Relaxed structures: P63/mmc Co(10-11) on Fm-3m Au(111)

4 cells of Co(10-11) on 6 of Au(111), with [1-210] along [1-21]; the film is strained by +2.1% and −3.9% in the plane and +1.0% along its normal. The learned potential PET-MAD placed the film on the substrate, for up to three pairs of terminations. DFT then relaxed up to 6 Å on each side of the interface, with the rest of the substrate held and the rest of the film rigid, and the same atoms of each slab alone.

The interface (Au30Co56), relaxed in r2SCAN+rVV10:
86
Lattice="0 5.0357 0 -8.722 0 0 0 0 38.4" pbc="T T F"
Au -8.721 1.676 7.472
Au -5.813 1.676 7.472
Au -2.906 1.676 7.472
Au -7.267 4.194 7.472
Au -4.359 4.194 7.472
Au -1.452 4.194 7.472
Au -7.268 2.514 9.9
Au -4.361 2.514 9.9
Au -1.453 2.514 9.9
Au -5.814 5.032 9.9
Au -2.907 5.032 9.9
Au 0 5.032 9.9
Au -7.268 0.839 12.271
Au -4.361 0.839 12.271
Au -1.454 0.839 12.271
Au -5.815 3.357 12.271
Au -2.907 3.357 12.271
Au 0 3.357 12.271
Au -8.712 1.633 14.644
Au -1.404 4.128 14.606
Au -7.229 4.202 14.629
Au -4.364 4.154 14.638
Au -5.774 1.638 14.651
Au -2.884 1.643 14.662
Au -7.207 2.55 16.924
Au -2.82 4.824 16.911
Au -1.4 2.27 17.116
Au -4.321 2.49 17.078
Au -8.664 4.917 17.051
Au -5.751 0.076 17.196
Co -7.37 1.282 19.148
Co -2.951 0.837 19.211
Co -2.796 3.262 19.158
Co -7.217 3.939 19.174
Co -5.091 1.732 19.441
Co -0.696 0.199 19.517
Co -0.507 2.766 19.533
Co -4.889 4.205 19.498
Co -6.33 0.304 21.087
Co -1.952 1.684 21.135
Co -6.344 2.82 21.081
Co -1.983 4.192 21.141
Co -3.993 0.385 21.37
Co -8.341 1.56 21.399
Co -3.984 2.885 21.352
Co -8.337 4.095 21.389
Co -1.014 0.363 22.999
Co -5.376 1.594 22.972
Co -1.014 2.885 23.001
Co -5.374 4.105 22.968
Co -7.388 0.33 23.313
Co -3.036 1.619 23.304
Co -7.396 2.848 23.309
Co -3.048 4.134 23.312
Co -4.448 0.346 24.887
Co -0.087 1.605 24.887
Co -4.448 2.864 24.887
Co -0.087 4.123 24.887
Co -2.106 0.346 25.204
Co -6.467 1.605 25.204
Co -2.106 2.864 25.204
Co -6.467 4.123 25.204
Co -7.842 0.346 26.789
Co -3.481 1.605 26.789
Co -7.842 2.864 26.789
Co -3.481 4.123 26.789
Co -5.501 0.346 27.106
Co -1.14 1.605 27.106
Co -5.501 2.864 27.106
Co -1.14 4.123 27.106
Co -2.515 0.346 28.692
Co -6.876 1.605 28.692
Co -2.515 2.864 28.692
Co -6.876 4.123 28.692
Co -0.173 0.346 29.009
Co -4.534 1.605 29.009
Co -0.173 2.864 29.009
Co -4.534 4.123 29.009
Co -5.909 0.346 30.595
Co -1.548 1.605 30.595
Co -5.909 2.864 30.595
Co -1.548 4.123 30.595
Co -3.568 0.346 30.912
Co -7.929 1.605 30.912
Co -3.568 2.864 30.912
Co -7.929 4.123 30.912

The strained slab of P63/mmc Co(10-11) alone (Co56), relaxed in r2SCAN+rVV10:
56
Lattice="0 5.0357 0 -8.722 0 0 0 0 25.6" pbc="T T F"
Co -2.814 0.322 6.932
Co -7.176 1.581 6.932
Co -2.814 2.84 6.932
Co -7.176 4.099 6.932
Co -0.499 0.322 7.325
Co -4.86 1.581 7.325
Co -0.499 2.84 7.325
Co -4.86 4.099 7.325
Co -6.281 0.322 8.804
Co -1.92 1.581 8.804
Co -6.281 2.84 8.804
Co -1.92 4.099 8.804
Co -3.933 0.322 9.214
Co -8.293 1.581 9.214
Co -3.933 2.84 9.214
Co -8.293 4.099 9.214
Co -0.981 0.322 10.724
Co -5.342 1.581 10.724
Co -0.981 2.84 10.724
Co -5.342 4.099 10.724
Co -7.354 0.322 11.089
Co -2.993 1.581 11.089
Co -7.354 2.84 11.089
Co -2.993 4.099 11.089
Co -4.378 0.322 12.641
Co -0.017 1.581 12.641
Co -4.378 2.84 12.641
Co -0.017 4.099 12.641
Co -2.036 0.322 12.959
Co -6.397 1.581 12.959
Co -2.036 2.84 12.959
Co -6.397 4.099 12.959
Co -7.772 0.322 14.544
Co -3.411 1.581 14.544
Co -7.772 2.84 14.544
Co -3.411 4.099 14.544
Co -5.43 0.322 14.861
Co -1.069 1.581 14.861
Co -5.43 2.84 14.861
Co -1.069 4.099 14.861
Co -2.445 0.322 16.447
Co -6.805 1.581 16.447
Co -2.445 2.84 16.447
Co -6.805 4.099 16.447
Co -0.103 0.322 16.764
Co -4.464 1.581 16.764
Co -0.103 2.84 16.764
Co -4.464 4.099 16.764
Co -5.839 0.322 18.35
Co -1.478 1.581 18.35
Co -5.839 2.84 18.35
Co -1.478 4.099 18.35
Co -3.497 0.322 18.667
Co -7.858 1.581 18.667
Co -3.497 2.84 18.667
Co -7.858 4.099 18.667
